Relaxed surfaces of Ti8Al15IrO40 (P1)

Miller indices refer to the conventional cell with roughly a = 7.2 Å, b = 10.2 Å, c = 9.7 Å, alpha = 90.0°, beta = 90.0°, gamma = 111.7°. A slab's termination, or an adsorbate's site, needn't be the most stable one. Unless it was free, the lattice is the bulk crystal's, which may come from another functional.

A (1-10) slab (30 Al, 2 Ir, 80 O and 16 Ti atoms), relaxed in r2SCAN with the first 56 atoms held:
128
Lattice="9.6914 0 0 -0.0036 10.072 0 0 0 26.9896" pbc="T T F"
O 7.268 6.691 11.021
O 7.281 1.677 11.057
Ti 2.426 2.181 11.188
Ti 2.429 7.169 11.246
Al 9.145 2.522 11.337
Al 5.372 7.533 11.341
Al 5.375 2.51 11.367
Al 9.152 7.522 11.378
O 1.117 8.387 11.643
O 1.112 3.368 11.676
O 3.723 3.375 11.677
O 3.716 8.401 11.652
O 5.981 4.123 12.013
O 8.542 4.122 12.011
O 5.97 9.16 11.957
O 8.554 9.162 11.962
Al 0.568 10.002 12.246
Al 0.522 4.969 12.315
Al 4.311 4.98 12.319
Al 4.275 10.028 12.269
Ti 7.25 0.289 12.433
O 2.416 0.83 12.504
Ti 7.257 5.357 12.455
O 2.435 5.802 12.646
O 5.479 1.411 12.872
O 9.075 1.417 12.853
O 5.488 6.489 12.886
O 9.028 6.489 12.894
O 0.624 4.761 14.149
O 0.698 9.642 14.096
O 4.11 9.695 14.112
O 4.22 4.75 14.172
O 7.218 0.35 14.391
O 7.259 5.433 14.403
Ir 2.418 0.727 14.537
Ti 2.429 5.86 14.583
Al 5.418 1.224 14.729
Al 5.375 6.251 14.727
Al 9.141 6.263 14.722
Ti 9.231 1.267 14.75
O 3.835 2.018 15.031
O 1.094 2.13 15.075
O 1.132 7.057 15.087
O 3.706 7.071 15.088
O 5.964 7.873 15.337
O 8.561 7.883 15.345
O 6.025 2.863 15.357
O 8.552 2.902 15.358
Al 4.291 3.621 15.651
Al 0.544 3.754 15.689
Al 0.58 8.669 15.709
Al 4.269 8.708 15.697
Ti 7.245 9.071 15.812
Ti 7.22 4.143 15.852
O 2.4 4.509 15.979
O 2.409 9.499 16.106
O 4.188 2.543 7.427
O 0.67 2.555 7.411
O 0.67 7.51 7.49
O 4.233 7.524 7.524
O 7.218 8.177 7.714
O 7.258 3.208 7.781
Ti 2.431 3.365 7.83
Ir 2.483 8.545 7.951
Ti 9.107 8.818 8.042
O 3.849 9.884 8.011
Al 5.378 3.841 8.132
Al 9.145 3.861 8.122
Al 5.416 8.859 8.115
O 1.026 9.869 8.091
O 1.144 4.721 8.244
O 3.702 4.725 8.258
O 8.553 0.567 8.477
O 5.952 5.524 8.529
O 8.595 5.565 8.526
O 6.014 0.496 8.564
Al 4.342 1.322 8.868
Al 0.526 1.354 8.862
Al 0.637 6.29 8.9
Al 4.238 6.325 8.889
Ti 7.257 1.785 9.022
Ti 7.225 6.747 9.024
O 2.413 2.128 9.235
O 2.401 7.044 9.26
O 5.483 2.794 9.573
O 9.052 2.813 9.558
O 5.545 7.846 9.592
O 8.991 7.881 9.593
O 0.621 1.02 10.714
O 4.206 1.018 10.72
O 0.615 6.054 10.775
O 4.206 6.053 10.771
O 5.493 0.118 16.261
O 9.069 0.114 16.289
O 5.534 5.209 16.297
O 9.023 5.208 16.288
O 0.602 3.428 17.475
O 4.227 3.433 17.458
O 0.586 8.433 17.513
O 4.249 8.442 17.499
O 7.273 4.053 17.785
O 7.275 9.049 17.755
Ti 2.418 4.446 18.03
Ti 2.42 9.491 18.074
Al 5.394 9.89 18.141
Al 5.387 4.87 18.168
Al 9.127 4.865 18.171
Al 9.135 9.872 18.187
O 3.724 5.68 18.546
O 1.099 0.64 18.588
O 3.741 0.646 18.571
O 1.107 5.672 18.562
O 5.995 1.414 18.742
O 8.535 1.406 18.753
O 5.975 6.442 18.834
O 8.544 6.439 18.831
Al 0.519 2.333 18.883
Al 4.316 2.337 18.869
Al 0.529 7.358 18.927
Al 4.301 7.37 18.916
Ti 7.263 2.77 19.158
O 2.423 3.011 19.219
Ti 7.259 7.818 19.185
O 2.424 8.023 19.264
O 5.528 3.616 19.595
O 8.993 3.609 19.609
O 5.552 8.676 19.614
O 8.977 8.663 19.638

A (1-10) slab (30 Al, 2 Ir, 80 O and 16 Ti atoms), relaxed in r2SCAN with the first 56 atoms held:
128
Lattice="9.6914 0 0 -0.0036 10.072 0 0 0 26.9713" pbc="T T F"
O 7.218 0.35 10.995
O 7.259 5.433 11.007
Ir 2.418 0.727 11.141
Ti 2.429 5.86 11.188
Al 5.418 1.224 11.333
Al 5.375 6.251 11.331
Al 9.141 6.263 11.327
Ti 9.231 1.267 11.355
O 3.835 2.018 11.635
O 1.094 2.13 11.679
O 1.132 7.057 11.691
O 3.706 7.071 11.692
O 5.964 7.873 11.942
O 8.561 7.883 11.95
O 6.025 2.863 11.961
O 8.552 2.902 11.963
Al 4.291 3.621 12.255
Al 0.544 3.754 12.293
Al 0.58 8.669 12.313
Al 4.269 8.708 12.302
Ti 7.245 9.071 12.416
Ti 7.22 4.143 12.456
O 2.4 4.509 12.583
O 2.409 9.499 12.71
O 5.486 0.124 12.84
O 9.069 0.112 12.868
O 5.538 5.223 12.876
O 9.019 5.225 12.858
O 0.602 3.476 14.103
O 4.228 3.479 14.096
O 4.226 8.475 14.146
O 0.61 8.465 14.158
O 7.279 4.121 14.407
O 7.266 9.135 14.371
Ti 2.423 4.625 14.538
Ti 2.427 9.613 14.596
Al 5.373 4.954 14.717
Al 9.143 4.966 14.687
Al 5.37 9.977 14.691
Al 9.15 9.966 14.728
O 1.119 0.759 14.993
O 3.718 0.773 15.002
O 1.109 5.812 15.026
O 3.72 5.819 15.027
O 5.971 1.532 15.307
O 8.555 1.534 15.312
O 5.978 6.567 15.363
O 8.54 6.566 15.361
Al 0.569 2.374 15.596
Al 4.277 2.4 15.619
Al 0.52 7.413 15.665
Al 4.309 7.424 15.669
Ti 7.248 2.733 15.783
Ti 7.255 7.801 15.805
O 2.414 3.274 15.854
O 2.433 8.246 15.996
O 0.662 1.284 7.327
O 4.178 1.283 7.367
O 0.691 6.284 7.414
O 4.149 6.292 7.4
O 7.272 1.879 7.766
Ti 2.421 2.158 7.762
O 7.256 6.909 7.76
Ti 2.425 7.138 7.823
Al 5.362 2.555 8.116
Al 9.158 2.563 8.05
Al 5.362 7.589 8.103
Al 9.161 7.59 8.099
O 1.14 8.527 8.121
O 1.123 3.502 8.177
O 3.701 3.501 8.208
O 3.688 8.526 8.17
O 5.945 9.277 8.435
O 8.576 9.278 8.442
O 5.956 4.243 8.478
O 8.562 4.243 8.463
Al 0.584 0.035 8.768
Al 4.268 0.046 8.816
Ti 7.255 0.425 8.947
Al 0.538 5.063 8.856
Al 4.29 5.068 8.866
Ti 7.26 5.484 8.97
O 2.395 0.965 9.154
O 2.434 5.909 9.252
O 5.46 1.446 9.519
O 9.101 1.452 9.472
O 5.446 6.521 9.532
O 9.066 6.526 9.529
O 0.636 4.763 10.724
O 0.694 9.653 10.669
O 4.109 9.7 10.689
O 4.204 4.753 10.751
O 5.473 3.844 16.259
O 9.084 3.851 16.254
O 5.499 8.93 16.261
O 9.018 8.922 16.276
O 0.73 1.958 17.401
O 4.089 2.039 17.425
O 0.605 7.154 17.464
O 4.233 7.161 17.466
O 7.227 2.693 17.73
O 7.246 7.791 17.755
Ir 2.405 3.107 17.987
Ti 2.426 8.184 18.006
Al 5.412 3.578 18.141
Al 5.368 8.612 18.123
Al 9.133 8.615 18.139
Ti 9.228 3.593 18.197
O 3.717 9.416 18.545
O 3.841 4.364 18.571
O 1.115 9.381 18.564
O 1.077 4.443 18.708
O 6.038 5.187 18.734
O 5.975 0.101 18.777
O 8.558 0.117 18.788
O 8.531 5.192 18.802
Al 0.653 1.015 18.935
Al 4.187 1.069 18.94
Al 4.296 6.055 18.869
Al 0.555 6.157 18.937
Ti 7.226 1.425 19.113
Ti 7.215 6.58 19.173
O 2.419 6.754 19.224
O 2.412 1.646 19.484
O 5.516 2.318 19.552
O 9.048 2.31 19.59
O 5.511 7.379 19.604
O 8.986 7.397 19.604

A (1-20) slab (45 Al, 3 Ir, 120 O and 24 Ti atoms), relaxed in r2SCAN with the first 72 atoms held:
192
Lattice="9.6914 0 0 -0.0058 14.2181 0 0 0 28.6432" pbc="T T F"
O 7.269 3.593 11.605
Ti 2.43 4.12 11.577
O 0.614 2.902 11.736
O 4.23 2.905 11.721
O 5.536 13.658 12.145
O 9.016 13.651 12.129
O 2.398 12.891 12.226
Al 0.541 12.089 12.329
Ti 7.218 12.508 12.288
O 8.55 11.181 12.443
Al 4.289 11.953 12.359
O 6.023 11.146 12.46
O 3.833 10.249 12.574
O 1.092 10.367 12.559
Al 5.416 9.406 12.684
Ti 9.229 9.454 12.683
O 7.215 8.477 12.801
Ir 2.416 8.877 12.751
O 0.699 7.65 12.912
O 4.111 7.704 12.901
O 5.489 4.3 13.343
O 9.03 4.304 13.35
Ti 7.258 3.099 13.501
O 2.436 3.581 13.457
Al 0.523 2.691 13.562
Al 4.312 2.702 13.56
O 5.982 1.803 13.696
O 8.544 1.801 13.695
O 1.113 0.978 13.758
O 3.724 0.986 13.756
Al 5.376 0.076 13.894
Al 9.146 0.073 13.861
Ti 2.421 13.92 13.892
O 4.226 12.701 14.046
O 7.277 13.415 14.015
O 0.599 12.702 14.054
O 5.484 9.152 14.532
O 9.066 9.155 14.563
Ti 7.246 7.961 14.694
O 2.411 8.477 14.749
O 5.965 6.681 14.844
O 8.563 6.693 14.846
Al 0.581 7.558 14.794
Al 4.27 7.587 14.765
O 1.134 5.844 15.011
O 3.707 5.857 15.004
Ti 2.43 4.551 15.136
Al 5.376 4.964 15.076
Al 9.142 4.973 15.066
O 7.261 4.09 15.179
O 0.625 3.378 15.275
O 4.221 3.379 15.3
O 2.412 13.355 15.692
O 5.474 14.042 15.739
O 9.07 14.038 15.72
Al 0.567 12.441 15.891
Al 4.275 12.474 15.899
Ti 7.246 12.845 15.885
O 5.969 11.562 16.036
O 8.553 11.567 16.04
O 1.117 10.733 16.127
O 3.715 10.749 16.128
Al 5.372 9.838 16.266
Al 9.151 9.846 16.304
O 7.267 8.945 16.383
Ti 2.428 9.472 16.355
O 0.612 8.254 16.515
O 4.228 8.257 16.499
O 5.539 4.792 16.923
O 9.02 4.785 16.907
O 2.401 4.025 17.005
Ti 7.221 3.642 17.066
O 5.538 8.056 7.292
O 8.967 8.085 7.319
O 3.887 4.916 7.366
O 8.549 5.727 7.371
O 1.026 4.937 7.462
O 2.418 7.352 7.497
Al 0.54 6.67 7.62
Ti 7.23 7.151 7.551
Al 4.313 6.638 7.681
O 6.047 5.72 7.759
O 7.218 3.215 8.009
Ti 9.059 3.996 7.999
Ir 2.482 3.735 8.065
Al 5.422 4.028 8.059
O 0.696 2.63 8.205
O 4.222 2.615 8.196
O 8.98 12.953 8.546
O 5.535 12.942 8.564
O 1.089 9.789 8.804
O 3.745 9.786 8.82
O 5.991 10.587 8.833
O 8.533 10.594 8.843
Ti 7.259 12.023 8.77
O 2.434 12.226 8.753
Al 0.515 11.514 8.917
Al 4.314 11.51 8.929
Ti 2.415 8.491 8.998
Al 9.127 8.884 9.01
Al 5.396 8.889 9.062
O 7.26 7.985 9.238
O 0.562 7.286 9.299
O 4.251 7.312 9.323
O 5.557 3.896 9.84
O 8.931 4.016 9.797
Ti 7.226 2.641 9.865
O 2.425 2.998 9.931
O 5.97 1.325 10.031
O 8.607 1.39 10.012
Al 0.657 2.152 10.003
Al 4.262 2.193 9.971
O 1.131 0.425 10.125
O 3.725 0.444 10.136
Al 9.136 13.837 10.238
Ti 2.433 13.328 10.267
Al 5.373 13.815 10.259
O 7.267 12.967 10.409
O 0.599 12.22 10.539
O 4.242 12.215 10.569
O 2.396 8.023 10.877
O 5.48 8.707 10.948
O 9.073 8.705 10.919
Al 0.581 7.106 11.128
Al 4.267 7.14 11.15
Ti 7.243 7.496 11.142
O 5.96 6.235 11.331
O 8.559 6.249 11.34
O 1.119 5.372 11.354
O 3.704 5.397 11.363
Al 5.392 4.501 11.526
Al 9.121 4.518 11.553
Al 4.274 3.086 17.111
Al 0.548 3.237 17.091
O 6.02 2.283 17.239
O 8.551 2.316 17.24
O 3.832 1.376 17.325
O 1.094 1.509 17.318
Al 5.424 0.535 17.44
Ti 9.24 0.578 17.442
Ir 2.411 0.011 17.512
O 7.219 13.813 17.607
O 0.694 12.993 17.715
O 4.093 13.046 17.7
O 5.471 9.672 18.078
O 9.052 9.673 18.096
O 2.428 8.951 18.221
Al 0.523 8.052 18.38
Al 4.308 8.062 18.371
Ti 7.259 8.521 18.375
O 5.965 7.193 18.544
O 8.553 7.191 18.549
O 1.114 6.331 18.625
O 3.712 6.338 18.616
Al 5.367 5.463 18.686
Al 9.141 5.458 18.697
O 0.601 3.839 18.812
O 4.221 3.83 18.785
O 7.283 4.558 18.768
Ti 2.417 5.016 18.784
O 5.451 0.299 19.269
O 9.113 0.294 19.325
O 2.374 14.023 19.503
Al 4.268 12.981 19.607
Ti 7.252 13.37 19.586
Al 5.369 10.349 19.719
Al 9.153 10.346 19.737
Al 0.576 12.96 19.663
O 5.941 12.075 19.789
O 8.577 12.077 19.792
O 7.258 9.618 19.908
Ti 2.423 9.835 19.884
O 1.137 11.266 19.922
O 3.686 11.278 19.86
O 0.692 8.909 20.07
O 4.152 8.918 20.076
O 2.422 4.376 20.539
O 5.534 5.052 20.544
Al 0.543 3.608 20.583
Al 4.286 3.607 20.559
Ti 7.262 4.106 20.587
O 8.985 5.053 20.574
Al 5.385 1.01 20.915
O 5.973 2.712 20.918
O 8.541 2.707 20.92
Al 9.139 1.007 20.984
O 7.266 0.25 21.101
O 3.724 1.994 21.115
Ti 2.42 0.574 21.153
O 1.097 2 21.168
O 4.158 13.834 21.315
O 0.668 13.832 21.367

A (110) slab (45 Al, 3 Ir, 120 O and 24 Ti atoms), relaxed in r2SCAN with the first 64 atoms held:
192
Lattice="9.6914 0 0 0.0009 14.4529 0 0 0 28.0598" pbc="T T F"
O 6.027 0.004 12.093
O 8.555 0.017 12.13
O 5.983 3.578 12.071
O 8.545 3.579 12.068
O 5.968 7.24 12.062
O 8.566 7.236 12.074
O 5.974 10.857 12.051
O 8.558 10.853 12.055
Al 4.294 0.002 12.907
Al 0.584 7.178 12.939
Al 0.572 10.889 12.941
Al 0.546 0.014 13.045
Al 0.524 3.599 12.968
Al 4.313 3.599 12.98
Al 4.274 7.203 12.971
Al 4.28 10.877 12.973
O 0.702 9.033 13.268
O 4.114 9.037 13.324
Ti 7.251 10.844 13.343
O 0.626 1.813 13.432
O 4.222 1.787 13.43
Ti 7.259 3.607 13.381
O 0.615 5.383 13.41
O 4.231 5.398 13.415
Ti 7.249 7.226 13.351
O 0.605 12.678 13.434
O 4.231 12.686 13.434
Ti 7.222 0.002 13.466
O 2.402 0.014 13.853
O 2.437 3.589 13.865
O 2.414 7.106 13.856
O 2.417 10.971 13.873
O 7.27 5.425 14.112
O 7.219 9.038 14.103
O 7.282 12.626 14.145
O 7.262 1.817 14.151
Ir 2.419 9.036 14.507
O 5.48 10.836 14.548
O 9.075 10.855 14.547
O 9.021 0.014 14.62
Ti 2.431 1.801 14.613
O 5.49 3.611 14.592
O 9.031 3.604 14.595
Ti 2.431 5.386 14.639
O 5.487 7.235 14.553
O 9.07 7.204 14.552
O 5.541 14.45 14.625
Ti 2.426 12.684 14.662
Al 5.377 1.808 15.03
Al 9.143 1.816 15.04
Al 5.375 5.428 15.013
Al 9.154 5.39 15.016
Al 5.419 9.036 15.039
Al 5.376 12.635 15.034
Al 9.146 12.667 15.034
Ti 9.232 9.031 15.087
O 1.135 1.761 15.912
O 3.708 1.765 15.925
O 3.718 5.449 15.934
O 1.12 5.452 15.918
O 3.836 9.038 15.889
O 1.113 12.655 15.945
O 1.095 9.037 16.009
O 3.723 12.656 15.953
O 5.799 1.799 7.349
O 5.802 12.664 7.342
O 8.697 1.825 7.377
O 5.805 5.414 7.386
O 8.666 5.45 7.369
O 5.786 9.029 7.384
O 8.643 9 7.363
O 8.697 12.631 7.368
O 3.93 0.006 8.421
Al 4.37 1.805 8.42
Ti 7.231 1.8 8.375
Al 0.468 1.862 8.384
Al 0.392 5.448 8.423
Ti 7.239 5.418 8.412
Al 0.367 9.003 8.41
Ti 7.217 9.032 8.408
Al 0.47 12.593 8.372
Al 4.371 12.659 8.41
Ti 7.233 12.657 8.369
O 0.769 0.003 8.465
Al 4.408 5.412 8.481
Al 4.392 9.033 8.485
O 0.669 3.673 8.642
O 0.718 7.232 8.614
O 0.673 10.773 8.622
O 4.183 3.613 8.688
O 4.197 7.218 8.7
O 4.192 10.845 8.681
O 2.38 1.93 9.105
O 2.466 5.431 9.108
O 2.496 9.018 9.128
O 2.381 12.526 9.066
O 7.234 0.002 9.316
O 7.274 3.59 9.348
O 7.243 7.229 9.349
O 7.268 10.859 9.338
Ir 2.398 14.451 9.766
O 5.452 1.772 9.902
O 9.152 1.838 9.927
O 9.054 5.444 9.947
Ti 2.437 7.219 9.916
O 9.068 9.009 9.949
Ti 2.431 10.814 9.931
O 9.147 12.615 9.913
O 5.454 12.688 9.894
Ti 2.423 3.649 9.954
O 5.478 5.404 9.976
O 5.462 9.044 9.975
Al 5.466 3.587 10.326
Al 9.058 3.65 10.325
Al 5.471 7.223 10.322
Al 9.03 7.227 10.343
Al 9.063 10.803 10.312
Al 5.455 10.869 10.307
Al 5.527 0.002 10.385
Ti 9.202 0 10.4
O 3.857 0.002 11.152
O 1.099 3.644 11.219
O 3.731 3.599 11.233
O 1.112 7.179 11.178
O 3.715 7.186 11.216
O 1.106 10.856 11.192
O 3.726 10.896 11.217
O 1.096 14.451 11.309
O 5.964 1.831 16.776
O 8.581 1.838 16.809
O 5.966 5.441 16.77
O 8.568 5.398 16.782
O 6.004 9.043 16.843
O 8.56 9.056 16.838
O 5.973 12.592 16.789
O 8.556 12.622 16.789
Al 0.644 1.723 17.636
Al 0.624 5.493 17.642
Al 4.132 9.056 17.59
Al 4.212 1.738 17.673
Al 4.217 5.516 17.677
Al 0.631 9.06 17.749
Al 0.626 12.63 17.662
Al 4.23 12.604 17.679
O 0.743 3.601 17.963
O 4.08 3.625 18.025
O 0.569 7.266 18.043
O 0.576 14.406 18.035
O 4.264 14.392 18.031
Ti 7.243 1.839 18.076
Ti 7.251 5.398 18.066
O 4.254 7.324 18.075
O 4.254 10.797 18.089
O 0.592 10.859 18.07
Ti 7.263 12.639 18.081
Ti 7.228 9.033 18.17
O 2.433 1.646 18.659
O 2.429 5.586 18.665
O 2.383 9.059 18.675
O 2.435 12.618 18.671
O 7.242 0.019 18.889
O 7.108 3.623 18.855
O 7.332 7.191 18.919
O 7.295 10.849 18.895
O 5.472 1.792 19.25
O 9.047 1.779 19.338
Ir 2.432 3.616 19.318
O 9.076 5.414 19.304
O 5.473 5.47 19.255
O 5.553 12.613 19.346
O 9.004 9.057 19.357
O 8.96 12.649 19.37
Al 5.247 3.625 19.531
Al 9.231 7.248 19.548
O 5.684 9.036 19.514
Al 5.303 14.431 19.532
Al 5.25 7.263 19.599
Ti 2.409 10.849 19.635
Al 5.278 10.819 19.605
Al 9.235 10.861 19.573
Al 9.277 14.419 19.562
Ti 9.573 3.6 19.719
Ti 2.401 7.28 19.673
Ti 2.459 14.392 19.654
O 3.919 3.634 20.627
O 0.961 10.859 20.646
O 0.983 14.414 20.642
O 3.921 14.402 20.643
O 0.925 7.249 20.653
O 3.855 7.284 20.677
O 3.851 10.831 20.656
O 1.123 3.609 20.887

A (101) slab (30 Al, 2 Ir, 80 O and 16 Ti atoms), relaxed in r2SCAN with the first 51 atoms held:
128
Lattice="10.1828 0 0 -2.6365 11.7683 0 0 0 26.8394" pbc="T T F"
Al 0.659 8.233 11.309
Ti 6.16 6.075 11.5
Al 3.179 9.666 11.462
O 5.605 3.974 11.622
O 4.209 6.151 11.621
O 6.81 7.782 11.667
O -0.206 4.59 11.822
O 1.387 10.027 11.771
Al 3.809 4.158 12.035
Al -0.601 2.86 12.1
O 3.37 2.331 12.325
O -0.748 8.849 12.306
O 9.151 0.906 12.434
O 3.98 11.016 12.401
O 7.76 3.031 12.467
Ti 7.197 0.977 12.591
Al 7.621 9.097 12.608
Ti 2.968 7.001 12.845
Al -0.019 10.605 12.828
O 2.409 4.934 13.001
O 1.032 7.111 12.952
O 3.532 8.733 13.074
O -1.851 10.892 13.12
O 6.814 5.65 13.153
Al 0.584 5.08 13.338
Al 6.369 3.827 13.426
O 6.125 9.64 13.627
O 0.211 3.242 13.725
O 3.37 0.22 13.775
O 5.951 1.814 13.844
O 4.564 3.996 13.876
Ti 4.001 1.931 13.995
Al 4.328 10.058 14.024
Ti -0.176 7.965 14.235
O 8.123 8.025 14.304
Ti 6.963 11.512 14.298
O -0.742 5.86 14.36
O 0.391 9.7 14.439
O 7.731 0.087 14.509
O 3.542 6.618 14.541
Al 7.624 6.062 14.738
Al 3.166 4.782 14.817
O 7.18 4.208 15.033
O 2.952 10.739 15.068
O 0.239 1.175 15.18
O 2.768 2.785 15.239
O 1.373 4.918 15.302
Ti 0.842 2.948 15.407
Al 1.166 11.059 15.373
Ir 6.699 8.848 15.504
Al 6.336 0.726 15.586
O 6.116 4.901 6.989
Ti 5.545 3.306 7.513
O 3.695 3.24 7.609
O 5.526 1.4 7.902
O 0.578 11.496 8.103
Al 3.501 1.467 8.249
O 8.451 5.969 8.237
Al 6.728 5.508 8.614
Ti 2.517 4.329 8.839
O 1.935 2.026 8.917
O 3.002 6.035 8.858
O 0.691 4.178 8.955
Ti -1.072 7.643 8.954
O 7.586 8.482 9.006
O 6.267 3.713 9.098
O 9.834 0.652 9.497
Al 0.247 2.373 9.45
O 5.619 6.651 9.499
O 0.254 9.058 9.49
Al 5.717 0.71 9.565
Ti 0.836 10.785 9.725
O 2.768 10.771 9.833
O 4.084 1.261 9.969
O 8.837 3.109 10.031
Ir -0.81 5.093 9.994
Al 3.841 7.136 9.992
Al 6.284 8.694 10.195
O 4.534 8.817 10.325
O 3.049 3.795 10.452
O 7.475 5.235 10.519
O -0.434 6.986 10.503
Al 7.066 3.302 10.702
O 6.751 1.458 10.762
Al 2.582 1.87 10.785
O 2.391 7.818 10.941
O 7.035 10.108 11.04
O -0.501 11.671 10.989
Ti 0.166 0.034 11.059
O 0.819 2.142 11.194
O 6.126 6.85 15.539
O 4.687 9.043 15.841
O 4.596 1.145 15.868
O 7.432 10.704 15.878
O 0.261 7.561 15.98
Al -0.11 5.697 16.121
Al 4.365 7.083 16.08
O 7.31 2.053 16.315
O 4.009 5.119 16.356
O 2.5 0.083 16.534
O -0.478 3.749 16.589
O 8.28 5.845 16.574
Al 0.751 0.306 16.73
Al 3.183 1.796 16.842
Ti 7.716 3.84 16.79
O 2.905 7.594 16.968
O 1.605 9.791 17.087
Ti 3.485 9.87 17.188
O 1.433 2.221 17.274
Al 6.787 6.666 17.346
O 7.37 8.295 17.317
O 4.197 11.652 17.303
Al 1.252 8.016 17.406
Al 7.989 1.168 17.729
O 0.698 5.942 17.677
O 6.44 4.785 17.838
O 9.712 0.834 17.93
O 4.057 2.917 17.938
O 5.069 6.837 17.926
Ti 4.543 4.622 17.974
Al -0.054 2.761 18.227
O 8.301 2.784 18.463
Al 3.518 7.437 18.684
O 3.906 9.179 18.758
O 3.283 5.548 19.155
Ti 1.404 5.565 19.209
O 1.696 7.555 19.199
O 0.658 3.932 19.394
